Relaxed structures: Pm-3m ScPt3(111) on I4/mcm Zr2Si(001)

5 cells of ScPt3(111) on 3 of Zr2Si(001), with [1-21] along [110]; the film is strained by −0.1% and −3.8% in the plane and +1.7% along its normal. The learned potential PET-MAD placed the film on the substrate, for up to three pairs of terminations. DFT then relaxed up to 6 Å on each side of the interface, with the rest of the substrate held and the rest of the film rigid, and the same atoms of each slab alone.

The interface (90 Pt, 30 Sc, 30 Si and 60 Zr atoms), relaxed in r2SCAN+rVV10:
210
Lattice="6.6193 6.6193 0 -13.2385 6.6193 0 0 0 40.32" pbc="T T F"
Si 0 0.002 7.276
Si -3.312 3.312 7.275
Si 3.307 3.312 7.275
Si -6.619 6.621 7.276
Si 0 6.621 7.276
Si -3.312 9.931 7.275
Zr 1.095 2.215 8.373
Zr -7.717 4.407 8.374
Zr -1.098 4.407 8.374
Zr -11.024 5.524 8.378
Zr -4.404 5.524 8.378
Zr 2.215 5.524 8.378
Zr -8.833 7.715 8.374
Zr -2.214 7.715 8.374
Zr 4.406 7.715 8.374
Zr -5.524 8.834 8.373
Zr 1.095 8.834 8.373
Zr -7.717 11.027 8.374
Si -0.001 0.002 9.722
Si -3.309 3.31 9.723
Si 3.31 3.31 9.723
Si -6.62 6.621 9.722
Si -0.001 6.621 9.722
Si -3.309 9.929 9.723
Zr -1.039 2.27 11.004
Zr -5.579 4.349 11.002
Zr 1.04 4.349 11.002
Zr -8.89 5.581 11.004
Zr -2.271 5.581 11.004
Zr 4.348 5.581 11.004
Zr -10.969 7.659 11.005
Zr -4.35 7.659 11.005
Zr 2.269 7.659 11.005
Zr -7.658 8.889 11.004
Zr -1.039 8.889 11.004
Zr -5.579 10.968 11.002
Si 0 0 12.344
Si -3.31 3.31 12.344
Si 3.31 3.31 12.344
Si -6.619 6.619 12.344
Si 0 6.619 12.344
Si -3.31 9.929 12.344
Zr 1.041 2.268 13.665
Zr -7.66 4.351 13.665
Zr -1.041 4.351 13.665
Zr -10.97 5.578 13.665
Zr -4.351 5.578 13.665
Zr 2.268 5.578 13.665
Zr -8.888 7.661 13.665
Zr -2.268 7.661 13.665
Zr 4.351 7.661 13.665
Zr -5.578 8.888 13.665
Zr 1.041 8.888 13.665
Zr -7.661 10.97 13.665
Si -3.295 3.314 14.987
Si 3.309 3.312 14.973
Si -6.618 6.619 14.971
Si 0.004 6.635 14.987
Si -3.319 9.929 14.975
Si -6.619 13.229 14.975
Zr -1.013 2.265 16.303
Zr -5.568 4.352 16.324
Zr 1.041 4.361 16.323
Zr -8.893 5.589 16.298
Zr -2.249 5.589 16.327
Zr 4.34 5.566 16.333
Zr -4.363 7.65 16.333
Zr -10.96 7.654 16.297
Zr 2.276 7.682 16.328
Zr -1.046 8.916 16.303
Zr -5.604 10.944 16.295
Zr -7.668 8.879 16.353
Si -3.338 9.945 17.517
Si -6.604 13.209 17.518
Si -3.241 3.304 17.616
Si -0.007 6.691 17.612
Si 3.282 3.315 17.698
Si -6.615 6.595 17.7
Zr 4.455 7.612 18.84
Zr -2.318 7.764 18.84
Zr 1.081 2.08 18.915
Zr -7.852 4.397 18.916
Zr -11.003 5.542 18.866
Zr -4.316 5.485 18.932
Zr 2.175 5.614 18.922
Zr -0.965 4.406 18.991
Zr -8.9 7.652 19.004
Zr -5.432 8.808 18.966
Zr 1.088 8.969 18.989
Zr -7.737 11.112 18.967
Pt 6.226 6.807 20.886
Pt -3.155 9.57 20.87
Pt -9.055 5.554 21.157
Pt 3.566 6.179 21.191
Pt -3.793 6.918 21.189
Pt -11.024 7.521 21.161
Pt 0.136 2.867 21.264
Pt -4.506 4.208 21.313
Pt -1.914 4.965 21.346
Pt 0.861 5.462 21.299
Pt -0.473 10.101 21.274
Pt 1.611 8.056 21.363
Sc 2.885 3.525 21.519
Sc -6.44 6.236 21.514
Pt -8.365 8.224 21.492
Pt -5.77 8.884 21.523
Pt -7.708 10.823 21.531
Sc -2.464 2.283 21.629
Sc -1.067 7.504 21.637
Sc -5.1 11.483 21.657
Pt -0.874 1.784 23.743
Pt 1.733 2.452 23.711
Sc -5.534 3.107 23.708
Sc -0.243 4.434 23.7
Pt -7.518 5.084 23.711
Pt 2.416 5.108 23.727
Pt -4.861 5.768 23.729
Sc 5.071 5.79 23.698
Pt -12.145 6.459 23.735
Sc -9.506 7.081 23.706
Sc -4.182 8.423 23.696
Pt -1.568 9.094 23.743
Pt -3.51 11.063 23.739
Pt -2.896 3.796 23.77
Pt -2.243 6.438 23.788
Pt 0.445 7.071 23.777
Pt -6.848 7.735 23.82
Pt 3.09 7.727 23.789
Pt -8.854 9.739 23.824
Pt -6.188 10.401 23.856
Sc 0.631 1.336 26.088
Pt -4.003 2.66 26.088
Pt -1.355 3.322 26.088
Pt 1.293 3.984 26.088
Pt -5.989 4.644 26.089
Pt 3.94 4.646 26.088
Sc -3.341 5.308 26.088
Pt -10.622 5.97 26.088
Pt -0.693 5.968 26.089
Pt -7.974 6.632 26.088
Sc 1.955 6.631 26.088
Pt -5.327 7.293 26.088
Pt 4.602 7.292 26.089
Pt -2.679 7.956 26.088
Pt -9.96 8.616 26.089
Pt -0.032 8.617 26.088
Sc -7.312 9.279 26.088
Pt -4.665 9.94 26.089
Sc -2.017 10.603 26.088
Pt -6.651 11.927 26.088
Sc -2.458 2.219 28.421
Pt 0.19 2.879 28.422
Sc 2.837 3.542 28.421
Pt -4.444 4.204 28.421
Pt -1.796 4.867 28.421
Pt -9.078 5.527 28.422
Pt 0.851 5.528 28.421
Sc -6.43 6.19 28.421
Pt 3.499 6.19 28.421
Pt -3.782 6.851 28.422
Pt 6.146 6.852 28.421
Pt -11.063 7.514 28.421
Sc -1.134 7.514 28.421
Pt -8.416 8.176 28.421
Pt 1.513 8.174 28.422
Pt -5.768 8.838 28.421
Pt -3.121 9.5 28.421
Pt -0.473 10.162 28.421
Pt -7.754 10.822 28.422
Sc -5.106 11.486 28.421
Pt -0.923 1.761 30.723
Pt 1.722 2.427 30.726
Pt -2.918 3.755 30.723
Pt -7.545 5.074 30.726
Pt 2.377 5.078 30.723
Pt -4.894 5.733 30.723
Pt -12.185 6.402 30.723
Pt -2.25 6.398 30.726
Pt 0.401 7.057 30.723
Pt -6.889 7.726 30.723
Pt 3.045 7.722 30.726
Pt -1.594 9.05 30.723
Pt -8.866 9.704 30.723
Pt -6.221 10.37 30.726
Pt -3.57 11.028 30.723
Sc -5.565 3.084 30.766
Sc -0.27 4.407 30.766
Sc 5.026 5.731 30.766
Sc -9.537 7.055 30.766
Sc -4.242 8.379 30.766
Pt -4.057 2.642 33.039
Pt -1.373 3.302 33.03
Pt 1.238 3.966 33.039
Pt -6.008 4.591 33.04
Pt 3.923 4.626 33.03
Pt -10.64 5.95 33.03
Pt -0.713 5.915 33.04
Pt -8.029 6.613 33.039
Pt 4.582 7.239 33.04
Pt -5.344 7.274 33.03
Pt -2.733 7.937 33.039
Pt -9.98 8.562 33.04
Pt -0.049 8.597 33.03
Pt -4.685 9.886 33.04
Pt -6.705 11.909 33.039
Sc 0.604 1.311 33.094
Sc -3.368 5.282 33.094
Sc 1.928 6.606 33.094
Sc -7.34 9.254 33.094
Sc -2.044 10.578 33.094

The strained slab of Pm-3m ScPt3(111) alone (90 Pt and 30 Sc atoms), relaxed in r2SCAN+rVV10:
120
Lattice="6.6193 6.6193 0 -13.2385 6.6193 0 0 0 25.6" pbc="T T F"
Sc -2.407 2.261 6.944
Sc 2.888 3.585 6.944
Sc -6.379 6.233 6.944
Sc -1.083 7.557 6.944
Sc -5.055 11.528 6.944
Pt -0.428 0.267 7.033
Pt 0.233 2.947 7.022
Pt -7.019 3.579 7.025
Pt -4.4 4.238 7.033
Pt -1.723 4.903 7.025
Pt -9.034 5.595 7.022
Pt 0.895 5.562 7.033
Pt 3.572 6.227 7.025
Pt -3.739 6.919 7.022
Pt -10.99 7.551 7.025
Pt -8.371 8.21 7.033
Pt 1.557 8.242 7.022
Pt -5.695 8.875 7.025
Pt -3.076 9.534 7.033
Pt -7.71 10.89 7.022
Pt -0.887 1.811 9.331
Pt 1.765 2.472 9.327
Sc -5.514 3.133 9.275
Pt -2.866 3.791 9.334
Sc -0.219 4.457 9.275
Pt -7.502 5.12 9.327
Pt 2.429 5.115 9.334
Pt -4.859 5.783 9.332
Sc 5.077 5.781 9.275
Pt -12.133 6.439 9.334
Pt -2.206 6.443 9.327
Sc -9.486 7.104 9.275
Pt 0.437 7.106 9.331
Pt -6.838 7.763 9.334
Pt 3.089 7.767 9.327
Sc -4.19 8.428 9.275
Pt -1.542 9.086 9.334
Pt -8.83 9.754 9.332
Pt -6.178 10.415 9.327
Pt -3.535 11.078 9.332
Sc 0.647 1.354 11.636
Pt -3.986 2.678 11.636
Pt -1.339 3.34 11.636
Pt 1.309 4.002 11.636
Pt -5.972 4.662 11.637
Pt 3.957 4.664 11.636
Sc -3.324 5.326 11.636
Pt -10.606 5.988 11.636
Pt -0.676 5.986 11.637
Pt -7.958 6.65 11.636
Sc 1.971 6.65 11.636
Pt -5.31 7.312 11.636
Pt 4.619 7.31 11.637
Pt -2.662 7.974 11.636
Pt -9.943 8.634 11.637
Pt -0.015 8.635 11.636
Sc -7.296 9.297 11.636
Pt -4.648 9.958 11.637
Sc -2 10.621 11.636
Pt -6.634 11.945 11.636
Pt -0.456 0.251 13.969
Sc -2.442 2.237 13.968
Pt 0.206 2.897 13.969
Pt -7.075 3.561 13.968
Sc 2.854 3.561 13.968
Pt -4.428 4.223 13.969
Pt -1.78 4.885 13.968
Pt -9.061 5.545 13.969
Pt 0.868 5.546 13.969
Sc -6.413 6.208 13.968
Pt 3.516 6.208 13.968
Pt -3.765 6.869 13.969
Pt -11.047 7.532 13.968
Sc -1.118 7.532 13.968
Pt -8.399 8.194 13.969
Pt 1.53 8.193 13.969
Pt -5.751 8.856 13.968
Pt -3.104 9.518 13.969
Pt -7.737 10.84 13.969
Sc -5.089 11.504 13.968
Pt -0.906 1.779 16.27
Pt 1.738 2.445 16.273
Sc -5.548 3.102 16.314
Pt -2.901 3.773 16.27
Sc -0.253 4.426 16.314
Pt -7.529 5.093 16.273
Pt 2.394 5.096 16.27
Sc 5.042 5.749 16.314
Pt -4.877 5.751 16.27
Pt -12.168 6.42 16.27
Pt -2.233 6.417 16.273
Sc -9.52 7.073 16.314
Pt 0.418 7.075 16.27
Pt -6.873 7.744 16.27
Pt 3.062 7.74 16.273
Sc -4.225 8.397 16.314
Pt -1.577 9.068 16.27
Pt -8.849 9.722 16.27
Pt -6.205 10.388 16.273
Pt -3.554 11.046 16.27
Sc 0.62 1.329 18.642
Pt -4.04 2.66 18.586
Pt -1.356 3.32 18.578
Pt 1.255 3.984 18.586
Pt -5.992 4.609 18.587
Pt 3.939 4.644 18.578
Sc -3.351 5.301 18.642
Pt -0.696 5.933 18.587
Pt -10.623 5.968 18.578
Pt -8.012 6.631 18.586
Sc 1.944 6.624 18.642
Pt -5.328 7.292 18.578
Pt 4.599 7.257 18.587
Pt -2.716 7.955 18.586
Pt -9.963 8.581 18.587
Pt -0.032 8.616 18.578
Sc -7.323 9.272 18.642
Pt -4.668 9.904 18.587
Sc -2.027 10.596 18.642
Pt -6.688 11.927 18.586

The interface (90 Pt, 30 Sc, 30 Si and 60 Zr atoms), relaxed in r2SCAN+rVV10:
210
Lattice="6.6193 6.6193 0 -13.2385 6.6193 0 0 0 40.32" pbc="T T F"
Si 0 0.004 7.142
Si -6.619 6.623 7.142
Si 0 6.623 7.142
Zr 1.058 2.231 8.312
Zr -7.687 4.393 8.307
Zr -1.068 4.393 8.307
Zr -11.011 5.558 8.311
Zr -4.391 5.558 8.311
Zr 2.228 5.558 8.311
Zr -8.845 7.686 8.309
Zr -2.226 7.686 8.309
Zr 4.394 7.686 8.309
Zr -5.561 8.851 8.312
Zr 1.058 8.851 8.312
Zr -7.687 11.012 8.307
Si -3.309 3.311 9.549
Si 3.31 3.311 9.549
Si -3.309 9.93 9.549
Si -0.001 0.002 9.594
Si -6.62 6.621 9.594
Si -0.001 6.621 9.594
Zr -1.046 2.265 10.864
Zr -5.571 4.356 10.86
Zr 1.048 4.356 10.86
Zr -8.884 5.575 10.863
Zr -2.265 5.575 10.863
Zr 4.354 5.575 10.863
Zr -10.974 7.668 10.864
Zr -4.355 7.668 10.864
Zr 2.264 7.668 10.864
Zr -7.665 8.884 10.864
Zr -1.046 8.884 10.864
Zr -5.571 10.975 10.86
Si 0 -0.001 12.229
Si -3.308 3.31 12.185
Si 3.311 3.31 12.185
Si -6.619 6.619 12.229
Si 0 6.619 12.229
Si -3.308 9.929 12.185
Zr 1.041 2.268 13.525
Zr -7.66 4.351 13.525
Zr -1.041 4.351 13.525
Zr -10.97 5.578 13.525
Zr -4.351 5.578 13.525
Zr 2.268 5.578 13.525
Zr -8.888 7.661 13.525
Zr -2.268 7.661 13.525
Zr 4.351 7.661 13.525
Zr -5.578 8.888 13.525
Zr 1.041 8.888 13.525
Zr -7.661 10.97 13.525
Si -3.296 3.329 14.85
Si -6.616 6.624 14.799
Si 0.013 6.623 14.815
Si 6.61 6.619 14.809
Si -9.935 9.915 14.837
Si -3.308 9.935 14.845
Zr -8.904 5.606 16.149
Zr -7.65 8.888 16.145
Zr -1.028 2.266 16.182
Zr 1.039 4.328 16.167
Zr -5.57 4.384 16.164
Zr -2.232 5.618 16.196
Zr 4.349 5.578 16.168
Zr -11 7.633 16.184
Zr -4.333 7.66 16.16
Zr 2.282 7.674 16.176
Zr -1.008 8.905 16.173
Zr -5.594 10.993 16.196
Si -3.284 3.37 17.393
Si -6.636 6.628 17.407
Si 0.062 6.61 17.448
Si -9.927 9.892 17.403
Si -3.29 9.964 17.399
Si 6.563 6.631 17.519
Zr 2.293 5.364 18.807
Zr 4.229 7.811 18.826
Zr -5.407 8.9 18.823
Zr 1.207 9.008 18.816
Zr -7.729 10.854 18.762
Zr -4.404 12.098 18.777
Zr 1.177 2.225 18.917
Zr -7.783 4.403 18.863
Zr -1.105 4.431 18.851
Zr -4.31 5.516 18.852
Zr -8.877 7.778 18.851
Zr -2.149 7.931 18.904
Si -6.589 6.682 19.724
Si 0.198 6.692 19.774
Si 6.383 6.543 19.866
Pt -5.934 4.323 21.054
Pt -7.261 8.87 21.061
Pt -3.92 2.275 21.171
Pt 1.303 3.647 21.221
Pt -3.242 4.915 21.257
Pt -9.994 8.248 21.258
Pt -4.585 9.579 21.299
Pt -1.991 10.195 21.312
Pt 1.963 6.322 21.402
Pt 4.598 6.877 21.421
Pt -6.553 11.436 21.406
Pt -7.993 6.196 21.477
Pt -2.621 7.532 21.467
Pt 0.728 1.02 21.595
Pt -0.725 5.585 21.56
Sc -1.316 2.911 21.681
Sc 3.944 4.207 21.652
Sc -10.57 5.587 21.775
Sc -5.141 6.936 21.81
Sc -0.012 8.397 21.766
Sc -4.409 3.825 23.7
Pt -2.441 1.82 23.844
Pt 2.849 3.154 23.818
Sc 0.879 5.156 23.815
Pt -6.403 5.81 23.849
Pt 3.509 5.812 23.822
Sc -8.395 7.809 23.766
Pt -5.758 8.487 23.848
Sc -3.094 9.106 23.784
Pt -7.721 10.421 23.797
Pt 0.227 2.511 23.871
Pt -1.774 4.479 23.877
Pt -9.032 5.139 23.862
Pt -3.718 6.438 23.929
Sc 6.16 6.452 23.852
Pt -11.036 7.149 23.896
Pt -1.103 7.146 23.899
Pt 1.562 7.82 23.868
Pt -0.446 9.839 23.873
Pt -5.092 11.091 23.876
Pt -0.902 1.383 26.181
Sc 1.745 2.047 26.181
Pt -2.888 3.371 26.18
Pt -0.241 4.032 26.181
Sc -7.522 4.694 26.181
Pt 2.407 4.695 26.18
Pt -4.874 5.355 26.181
Pt 5.055 5.356 26.181
Sc -2.226 6.018 26.181
Pt -9.508 6.68 26.181
Pt 0.421 6.679 26.181
Pt -6.86 7.342 26.18
Sc 3.069 7.342 26.181
Pt -4.212 8.004 26.181
Pt -1.564 8.666 26.18
Pt -8.845 9.326 26.181
Pt 1.083 9.328 26.181
Sc -6.198 9.99 26.181
Pt -3.55 10.65 26.181
Pt -5.536 12.638 26.18
Pt 0.642 0.943 28.513
Pt -3.991 2.266 28.514
Sc -1.344 2.929 28.513
Pt 1.304 3.59 28.514
Pt -5.977 4.253 28.513
Sc 3.952 4.253 28.513
Pt -3.33 4.915 28.513
Sc -10.611 5.577 28.513
Pt -0.682 5.577 28.513
Pt -7.963 6.237 28.514
Pt 1.966 6.239 28.513
Sc -5.315 6.901 28.513
Pt 4.614 6.901 28.513
Pt -2.667 7.561 28.514
Pt -9.949 8.225 28.513
Sc -0.02 8.225 28.513
Pt -7.301 8.886 28.513
Pt -4.653 9.549 28.513
Pt -2.006 10.21 28.513
Pt -6.639 11.533 28.514
Pt -2.459 1.814 30.818
Pt 0.192 2.472 30.815
Pt 2.836 3.137 30.818
Pt -1.803 4.465 30.815
Pt -9.075 5.12 30.815
Pt -6.431 5.785 30.818
Pt 3.492 5.789 30.815
Pt -3.78 6.443 30.815
Pt -11.07 7.113 30.815
Pt -1.135 7.109 30.818
Pt 1.516 7.767 30.815
Pt -5.775 8.437 30.815
Pt -0.479 9.761 30.815
Pt -7.751 10.415 30.815
Pt -5.107 11.081 30.818
Sc -4.451 3.794 30.858
Sc 0.845 5.118 30.858
Sc 6.14 6.442 30.858
Sc -8.422 7.766 30.858
Sc -3.127 9.09 30.858
Pt -0.922 1.33 33.132
Pt -2.942 3.352 33.131
Pt -0.258 4.013 33.123
Pt 2.353 4.676 33.131
Pt -4.894 5.301 33.132
Pt 5.037 5.336 33.123
Pt 0.402 6.625 33.132
Pt -9.525 6.66 33.123
Pt -6.914 7.324 33.131
Pt -4.23 7.984 33.123
Pt -1.619 8.648 33.131
Pt -8.865 9.273 33.132
Pt 1.066 9.308 33.123
Pt -3.57 10.597 33.132
Pt -5.59 12.619 33.131
Sc 1.718 2.021 33.186
Sc -7.549 4.669 33.186
Sc -2.253 5.993 33.186
Sc 3.042 7.317 33.186
Sc -6.225 9.964 33.186

The interface (90 Pt, 30 Sc, 30 Si and 60 Zr atoms), relaxed in r2SCAN+rVV10:
210
Lattice="6.6193 6.6193 0 -13.2385 6.6193 0 0 0 38.4" pbc="T T F"
Zr -1.043 2.27 6.689
Zr -5.577 4.351 6.687
Zr 1.043 4.352 6.687
Zr -8.889 5.579 6.69
Zr -2.27 5.579 6.69
Zr 4.349 5.579 6.69
Zr -10.976 7.665 6.689
Zr -4.357 7.665 6.689
Zr 2.263 7.665 6.689
Zr -7.662 8.889 6.689
Zr -1.043 8.889 6.689
Zr -5.577 10.971 6.687
Si 0.001 0 7.91
Si -3.31 3.311 7.909
Si 3.309 3.311 7.909
Si -6.619 6.619 7.91
Si 0.001 6.619 7.91
Si -3.31 9.931 7.909
Zr 1.056 2.255 9.192
Zr -7.675 4.367 9.194
Zr -1.056 4.367 9.194
Zr -10.984 5.563 9.193
Zr -4.364 5.563 9.193
Zr 2.255 5.563 9.193
Zr -8.873 7.677 9.191
Zr -2.254 7.677 9.191
Zr 4.365 7.677 9.191
Zr -5.564 8.874 9.192
Zr 1.056 8.874 9.192
Zr -7.675 10.986 9.194
Si 0.001 0 10.535
Si -3.308 3.309 10.534
Si 3.311 3.309 10.534
Si -6.618 6.619 10.535
Si 0.001 6.619 10.535
Si -3.308 9.928 10.534
Zr -1.041 2.268 11.866
Zr -5.578 4.351 11.866
Zr 1.041 4.351 11.866
Zr -8.888 5.578 11.866
Zr -2.268 5.578 11.866
Zr 4.351 5.578 11.866
Zr -10.97 7.661 11.866
Zr -4.351 7.661 11.866
Zr 2.268 7.661 11.866
Zr -7.66 8.888 11.866
Zr -1.041 8.888 11.866
Zr -5.578 10.97 11.866
Si 0 0 13.187
Si -3.31 3.31 13.187
Si 3.31 3.31 13.187
Si -6.619 6.619 13.187
Si 0 6.619 13.187
Si -3.31 9.929 13.187
Zr 1.074 2.3 14.521
Zr -7.689 4.314 14.523
Zr -1.046 4.345 14.512
Zr -10.959 5.592 14.516
Zr -4.369 5.558 14.506
Zr 2.284 5.588 14.516
Zr -8.871 7.656 14.505
Zr 4.35 7.675 14.504
Zr -5.582 8.88 14.513
Zr 1.006 8.858 14.523
Zr -7.628 11.002 14.52
Zr -2.282 7.645 14.562
Si 0.023 0.099 15.774
Si -3.374 3.298 15.767
Si -6.627 6.552 15.767
Si 0.007 6.555 15.847
Si -9.827 9.949 15.773
Si -3.372 9.933 15.848
Zr -1.147 8.779 17.11
Zr -1.107 2.331 17.151
Zr -5.616 4.308 17.202
Zr 1.202 4.316 17.179
Zr -8.887 5.512 17.19
Zr -2.283 5.514 17.157
Zr 4.473 5.698 17.166
Zr -4.41 7.64 17.159
Zr 2.208 7.655 17.189
Zr -10.844 7.777 17.164
Zr -7.593 8.818 17.152
Zr -5.611 11.127 17.183
Si 0.124 0.25 18.181
Si -3.363 3.287 18.153
Si -6.638 6.559 18.153
Si -9.677 10.047 18.18
Si 0.027 6.418 18.298
Si -3.505 9.947 18.296
Pt -4.104 5.822 19.416
Pt -8.706 7.185 19.548
Pt 3.889 7.833 19.544
Pt -0.067 1.892 19.887
Pt 0.539 4.528 19.874
Pt -8.029 9.848 19.885
Pt -5.392 10.455 19.875
Pt 2.488 2.532 20.001
Pt -4.766 3.191 20.001
Pt -6.728 5.147 19.998
Pt -1.538 6.52 19.969
Pt 1.288 7.214 20.046
Pt -3.395 8.384 19.969
Pt -2.704 11.204 20.045
Pt -7.385 12.403 19.997
Sc 3.17 5.25 20.167
Sc -11.287 6.467 20.166
Sc -0.766 9.148 20.205
Sc -2.01 3.875 20.259
Sc -6.041 7.906 20.261
Sc -1.213 0.769 22.281
Sc -5.165 4.752 22.325
Pt -7.178 6.722 22.35
Sc -9.147 8.704 22.282
Pt -3.195 2.739 22.351
Pt -0.52 3.39 22.371
Pt -7.825 4.083 22.367
Pt 2.087 4.077 22.36
Pt 4.745 4.743 22.36
Pt -2.548 5.415 22.368
Pt -9.792 6.071 22.363
Sc 0.109 6.051 22.351
Pt 2.775 6.743 22.362
Pt -4.502 7.367 22.369
Pt -11.792 8.041 22.359
Pt -1.878 8.039 22.377
Pt 0.786 8.71 22.37
Pt -6.524 9.396 22.37
Sc -3.865 10.026 22.352
Pt -5.84 12.004 22.359
Pt -1.663 2.296 24.684
Sc 0.984 2.96 24.683
Pt -6.297 3.622 24.684
Pt -3.649 4.284 24.683
Pt -1.001 4.946 24.684
Sc -8.282 5.608 24.683
Pt 1.646 5.608 24.683
Pt -5.635 6.268 24.684
Pt 4.294 6.27 24.684
Pt -12.916 6.932 24.683
Sc -2.987 6.932 24.683
Pt -10.269 7.594 24.684
Pt -0.339 7.592 24.684
Pt -7.621 8.256 24.683
Sc 2.308 8.255 24.683
Pt -4.973 8.917 24.684
Pt -2.325 9.579 24.683
Pt -9.606 10.24 24.684
Sc -6.959 10.903 24.683
Pt -4.311 11.564 24.684
Pt -0.119 1.857 27.016
Pt -4.752 3.179 27.017
Sc -2.105 3.843 27.016
Pt 0.543 4.503 27.017
Pt -6.738 5.167 27.016
Sc 3.191 5.166 27.016
Pt -4.09 5.828 27.016
Sc -11.371 6.49 27.016
Pt -1.443 6.49 27.016
Pt -8.724 7.151 27.017
Pt 1.205 7.152 27.016
Sc -6.076 7.814 27.016
Pt 3.853 7.814 27.016
Pt -3.428 8.475 27.017
Pt -10.71 9.138 27.016
Sc -0.781 9.138 27.016
Pt -8.062 9.8 27.016
Pt -5.414 10.462 27.016
Pt -2.767 11.124 27.016
Pt -7.4 12.446 27.017
Pt 1.408 1.407 29.318
Pt -3.22 2.727 29.321
Pt -0.569 3.385 29.318
Pt -7.859 4.055 29.318
Pt 2.076 4.051 29.321
Pt -2.564 5.379 29.318
Pt -9.836 6.033 29.318
Pt -7.192 6.699 29.321
Pt 2.731 6.702 29.318
Pt -4.54 7.357 29.318
Pt -1.896 8.022 29.321
Pt 0.755 8.681 29.318
Pt -6.535 9.35 29.318
Pt -8.512 11.328 29.318
Pt -5.868 11.994 29.321
Sc -1.24 0.736 29.361
Sc -5.211 4.708 29.361
Sc 0.084 6.031 29.361
Sc -9.183 8.679 29.361
Sc -3.888 10.003 29.361
Pt 0.268 0.294 31.634
Pt -1.683 2.243 31.635
Pt -6.314 3.602 31.626
Pt -3.703 4.266 31.634
Pt -1.019 4.926 31.626
Pt 1.592 5.59 31.634
Pt -5.654 6.215 31.635
Pt 4.277 6.25 31.626
Pt -0.359 7.539 31.635
Pt -10.286 7.574 31.626
Pt -7.675 8.237 31.634
Pt -4.99 8.898 31.626
Pt -2.379 9.561 31.634
Pt -9.626 10.186 31.635
Pt -4.331 11.51 31.635
Sc 0.957 2.935 31.689
Sc -8.309 5.583 31.689
Sc -3.014 6.906 31.689
Sc 2.281 8.23 31.689
Sc -6.986 10.878 31.689
